Relaxed structures: F-43m ZnSe(110) on P4/nmm LaOF(100)

1 cell of ZnSe(110) on 1 of LaOF(100), with [1-10] along [010]; the film is strained by +2.7% and +1.7% in the plane and −1.5% along its normal. The learned potential PET-MAD placed the film on the substrate, for up to three pairs of terminations. DFT then relaxed up to 6 Å on each side of the interface, with the rest of the substrate held and the rest of the film rigid, and the same atoms of each slab alone.

The interface (9 F, 9 La, 9 O, 10 Se and 10 Zn atoms), relaxed in r2SCAN+rVV10:
47
Lattice="4.0587 0 0 0 5.7971 0 0 0 50.4" pbc="T T F"
O 0.004 0.122 7.226
La 2.029 1.296 7.315
F 0.006 2.889 7.298
O 2.028 0.053 9.224
F 2.03 2.913 9.246
La 4.058 4.572 9.155
La 2.028 1.248 11.312
F 0 2.899 11.278
O 0 5.788 11.272
O 2.029 0 13.314
F 2.029 2.899 13.314
La 0 4.543 13.314
O 0 0 15.343
La 2.029 1.254 15.343
F 0 2.899 15.343
O 2.029 0 17.373
F 2.029 2.899 17.373
La 0 4.543 17.373
La 2.03 1.263 19.396
F 0 2.903 19.39
O 0 5.793 19.42
F 2.03 2.934 21.341
O 2.03 0.032 21.478
La 0.001 4.536 21.476
F 0.001 2.647 23.005
La 2.03 1.3 23.395
O 0.001 0.014 23.617
Se 2.031 3.67 25.446
Zn 0.002 4.963 25.381
Se 0.003 0.803 27.281
Zn 2.033 2.23 27.404
Se 2.032 3.724 29.328
Zn 0.003 5.142 29.276
Se 0.003 0.807 31.262
Zn 2.032 2.23 31.262
Se 2.032 3.706 33.229
Zn 0.003 5.128 33.229
Se 0.003 0.807 35.195
Zn 2.032 2.23 35.195
Se 2.032 3.706 37.161
Zn 0.003 5.128 37.161
Se 0.004 0.791 39.139
Zn 2.035 2.222 39.103
Se 2.033 3.705 41.084
Zn 0.006 5.13 41.157
Zn 2.03 1.812 42.564
Se 0.002 0.697 43.175

The strained slab of F-43m ZnSe(110) alone (10 Se and 10 Zn atoms), relaxed in r2SCAN+rVV10:
20
Lattice="4.0587 0 0 0 5.7971 0 0 0 32" pbc="T T F"
Se 2.03 3.599 7.038
Zn 0.001 4.712 7.648
Se 0.002 0.809 9.13
Zn 2.034 2.234 9.055
Se 2.031 3.691 11.072
Zn 0.004 5.121 11.109
Se 0.002 0.812 13.05
Zn 2.031 2.234 13.05
Se 2.031 3.71 15.016
Zn 0.002 5.133 15.017
Se 0.002 0.812 16.983
Zn 2.031 2.234 16.983
Se 2.031 3.71 18.949
Zn 0.002 5.133 18.949
Se 0.003 0.795 20.927
Zn 2.034 2.226 20.89
Se 2.032 3.709 22.872
Zn 0.005 5.134 22.944
Zn 2.029 1.816 24.352
Se 0.001 0.701 24.962
